Relaxed surfaces of Zr2HfN4 (Imma)

Miller indices refer to the conventional cell with roughly a = 6.4 Å, b = 6.4 Å, c = 9.1 Å. A slab's termination, or an adsorbate's site, needn't be the most stable one. Unless it was free, the lattice is the bulk crystal's, which may come from another functional.

A (110) slab (12 Hf, 48 N and 24 Zr atoms), relaxed in r2SCAN with the first 30 atoms held:
84
Lattice="6.4383 0 0 -0.0015 12.8766 0 0 0 28.6583" pbc="T T F"
Zr 3.229 1.598 12.053
Zr 3.229 8.036 12.053
N 1.52 4.825 13.11
N 4.951 4.825 13.122
N 1.519 11.263 13.11
N 4.951 11.263 13.122
Zr 0.015 3.204 13.191
Hf 0.014 6.423 13.191
Zr 0.014 9.642 13.191
Hf 0.014 12.862 13.191
N 1.516 1.584 13.26
N 4.948 1.583 13.272
N 1.515 8.022 13.26
N 4.947 8.022 13.272
Zr 3.238 4.811 14.329
Zr 3.237 11.249 14.329
N 0.011 0.081 15.386
N 0.011 3.088 15.398
N 0.011 6.52 15.386
N 0.011 9.527 15.398
N 3.253 0.086 15.537
Zr 1.632 1.587 15.467
Hf 4.851 1.587 15.467
N 3.252 3.093 15.548
N 3.252 6.524 15.537
Zr 1.631 8.025 15.467
Hf 4.85 8.025 15.467
N 3.252 9.531 15.548
Zr 0.025 4.802 16.606
Zr 0.024 11.24 16.606
N 1.801 1.62 8.592
N 4.635 1.619 8.615
N 1.589 8.037 8.562
N 4.855 8.036 8.574
Zr 3.211 0.075 8.701
Hf 3.213 3.176 8.741
N 1.723 4.984 8.794
N 4.722 4.989 8.787
Zr 3.222 6.504 8.815
Zr 0.006 9.657 8.844
N 1.723 11.06 8.792
N 4.723 11.052 8.785
Zr 0.007 6.448 8.852
Hf 3.221 9.576 8.854
Zr 0.007 1.615 9.661
N 3.208 3.278 10.791
N 3.206 12.81 10.786
Hf 1.611 4.764 10.937
Zr 4.841 4.757 10.935
N 0.014 6.186 10.893
N 3.214 6.314 10.898
N 3.213 9.764 10.902
N 0.013 9.909 10.884
Hf 1.609 11.331 10.932
Zr 4.843 11.339 10.928
N 0.02 3.254 11.014
N 0.02 12.836 11.019
Hf 3.26 3.239 17.626
Zr 3.259 12.787 17.617
N 1.827 1.584 17.707
N 4.694 1.585 17.697
N 1.741 8.032 17.703
N 4.766 8.032 17.691
N 1.729 4.769 17.809
N 4.77 4.779 17.818
Hf 3.254 9.58 17.835
N 1.725 11.236 17.81
N 4.772 11.226 17.818
Zr 3.255 6.465 17.855
Zr 0.039 8.019 19
Zr 4.94 1.573 19.74
Zr 1.603 1.572 19.751
N 3.252 0.064 19.884
N 3.252 3.085 19.871
Hf 1.578 4.798 19.863
Zr 4.912 4.824 19.911
N 3.237 6.003 19.893
N 3.236 10.013 19.878
Hf 1.579 11.215 19.865
Zr 4.907 11.188 19.914
N 0.048 6.19 20.001
N 0.048 9.83 20.025
N 0.049 0.03 20.103
N 0.049 3.118 20.115

A (110) slab (12 Hf, 48 N and 24 Zr atoms), relaxed in r2SCAN:
84
Lattice="9.1046 0 0 0 9.1056 0 0 0 28.6583" pbc="T T F"
N 6.832 4.509 8.508
N 4.552 6.782 8.521
N 9.03 2.391 8.622
N 2.435 8.989 8.596
Zr 6.941 2.339 8.721
Zr 2.369 6.904 8.724
Hf 4.529 0.058 8.761
N 4.747 2.252 8.766
Hf 0.097 4.49 8.76
Zr 4.585 4.546 8.806
N 2.299 4.707 8.759
N 9.068 6.615 8.758
Zr 6.868 6.821 8.806
N 6.654 9.015 8.75
Zr 1.197 1.141 9.666
N 4.644 0.077 10.814
N 6.799 2.225 10.814
N 4.423 4.364 10.838
N 0.109 4.615 10.812
N 2.254 6.774 10.815
N 7.055 6.994 10.839
Zr 6.943 0.056 10.894
Hf 4.548 2.229 10.936
Zr 2.276 4.501 10.94
Hf 0.101 6.891 10.899
N 2.362 2.294 11.032
N 0.028 9.063 11.018
Zr 8.016 3.398 12.023
Zr 3.452 7.964 12.027
N 4.533 2.34 13.096
N 2.402 4.468 13.115
Hf 4.603 4.535 13.134
Zr 6.869 6.805 13.074
N 9.075 6.888 13.075
N 6.951 9.013 13.091
Zr 2.298 2.246 13.189
N 6.774 4.61 13.175
N 4.67 6.714 13.182
Hf 0.046 9.099 13.189
N 2.239 0.04 13.3
N 0.098 2.181 13.3
Zr 5.743 1.118 14.296
Zr 1.173 5.673 14.297
N 4.66 4.599 15.29
N 6.801 6.741 15.296
N 0.116 0.058 15.402
N 2.221 2.162 15.426
Zr 6.87 4.549 15.417
Hf 4.618 6.802 15.39
Hf 0.034 2.249 15.494
N 6.962 2.312 15.501
N 9.091 4.436 15.51
N 2.407 6.868 15.485
N 4.532 8.998 15.497
Zr 2.303 9.089 15.484
Zr 3.451 3.396 16.567
Zr 7.991 7.937 16.569
N 6.917 4.493 17.584
N 4.582 6.827 17.555
Zr 6.816 2.299 17.698
N 8.983 2.412 17.734
Hf 9.1 4.563 17.694
Zr 2.39 6.736 17.652
Hf 4.643 9.009 17.658
N 6.781 0.014 17.789
N 4.63 2.166 17.768
N 2.251 4.583 17.791
N 0.095 6.728 17.768
N 2.509 8.882 17.766
Zr 5.741 5.653 18.93
N 4.603 0.128 19.834
N 6.96 2.03 19.836
Zr 0.055 2.222 19.769
Hf 4.506 2.299 19.824
N 0.242 4.434 19.825
N 2.147 6.78 19.846
Hf 9.076 6.855 19.82
Zr 2.324 9.047 19.799
Zr 2.38 4.581 19.882
Zr 6.796 8.998 19.875
N 4.497 4.369 19.971
N 7.01 6.886 19.997
N 2.369 2.184 20.083
N 0.098 9.013 20.064

A (110) slab (6 Hf, 24 N and 12 Zr atoms), relaxed in r2SCAN with the first 14 atoms held:
42
Lattice="6.4383 0 0 0.0008 6.4383 0 0 0 27.6011" pbc="T T F"
Zr 4.841 3.23 12.053
N 1.614 1.521 13.11
N 1.614 4.952 13.122
Hf 0.015 0.015 13.191
Zr 3.234 0.015 13.191
N 4.855 1.516 13.26
N 4.855 4.948 13.272
Zr 1.628 3.239 14.329
N 3.35 0.012 15.398
N 6.357 0.011 15.386
Zr 4.851 1.632 15.467
N 3.346 3.253 15.548
N 6.353 3.253 15.537
Hf 4.852 4.851 15.467
Zr 2.612 0.002 8.455
N 4.642 1.685 8.491
N 4.636 4.772 8.515
N 1.529 4.694 8.633
N 1.528 1.748 8.656
Zr 6.347 3.222 8.704
Hf 3.227 3.222 8.782
Zr 5.115 0.018 9.673
N 3.09 0.02 10.588
N 0.081 3.21 10.75
N 3.113 3.21 10.827
N 0.202 0.018 11.029
Hf 1.585 1.632 10.987
Zr 1.582 4.824 10.991
Zr 1.623 0.014 16.659
N 4.837 1.734 17.621
N 4.836 4.767 17.61
N 1.643 1.737 17.774
Hf 3.253 3.254 17.808
N 1.642 4.744 17.788
Zr 6.413 3.255 17.857
Zr 4.853 0.033 18.953
Hf 1.654 1.567 19.877
N 0.337 3.222 19.893
N 2.971 3.223 19.858
Zr 1.655 4.911 19.945
N 0.187 0.028 19.981
N 3.109 0.029 20.021

A (001) slab (12 Hf, 48 N and 24 Zr atoms), relaxed in r2SCAN with the first 30 atoms held:
84
Lattice="6.4537 0 0 0 12.8472 0 0 0 28.6569" pbc="T T F"
Zr 3.227 4.818 12.052
Zr 3.227 11.241 12.052
N 0 0.098 13.105
N 0 3.114 13.105
N 0 6.521 13.105
N 0 9.538 13.105
Zr 1.613 1.606 13.189
Zr 4.84 1.606 13.189
Zr 1.613 8.029 13.189
Zr 4.84 8.029 13.189
N 3.227 0.098 13.273
N 3.227 3.114 13.273
N 3.227 6.521 13.273
N 3.227 9.538 13.273
Zr 0 4.818 14.326
Zr 0 11.241 14.326
N 1.728 1.606 15.4
N 4.725 1.606 15.4
N 1.728 8.029 15.4
N 4.725 8.029 15.4
Hf 3.227 0 15.465
Hf 3.227 3.212 15.465
N 1.728 4.818 15.531
N 4.725 4.818 15.531
Hf 3.227 6.424 15.465
Hf 3.227 9.635 15.465
N 1.728 11.241 15.531
N 4.725 11.241 15.531
Zr 0 1.606 16.605
Zr 0 8.029 16.605
N 3.227 0.071 8.548
N 3.227 3.141 8.548
N 3.227 6.228 8.64
N 3.227 9.831 8.64
N 0 0.096 8.785
N 0 3.115 8.785
Zr 1.664 4.853 8.763
Zr 4.79 4.853 8.763
N 0 6.049 8.78
N 0 10.01 8.78
Zr 1.664 11.206 8.763
Zr 4.79 11.206 8.763
Zr 1.675 1.606 8.913
Zr 4.779 1.606 8.913
Zr 3.227 8.03 9.668
Hf 0 6.474 10.824
Hf 0 9.585 10.824
N 1.514 4.811 10.853
N 4.939 4.811 10.853
N 1.514 11.248 10.853
N 4.939 11.248 10.853
N 1.428 1.606 10.952
N 5.026 1.606 10.951
Hf 0 3.268 11.029
N 1.505 8.029 10.957
N 4.949 8.029 10.957
Hf 0 12.791 11.029
N 3.227 3.241 17.633
N 3.227 12.818 17.633
Zr 1.622 4.746 17.724
Zr 4.831 4.746 17.724
Zr 1.622 11.313 17.724
Zr 4.831 11.313 17.724
N 3.227 6.18 17.772
N 0 6.32 17.767
N 0 9.739 17.767
N 3.227 9.879 17.772
N 0 3.263 17.877
N 0 12.796 17.877
Zr 3.227 1.606 19.005
Zr 3.227 6.428 19.816
Hf 0 6.5 19.816
Hf 0 9.559 19.816
Zr 3.227 9.631 19.816
Hf 0 0.063 19.93
Hf 0 3.149 19.93
N 1.495 5.002 19.874
N 4.958 5.002 19.874
N 1.495 11.057 19.874
N 4.958 11.057 19.874
N 1.416 1.606 20.053
N 5.038 1.606 20.053
N 1.627 8.029 20.088
N 4.826 8.029 20.088
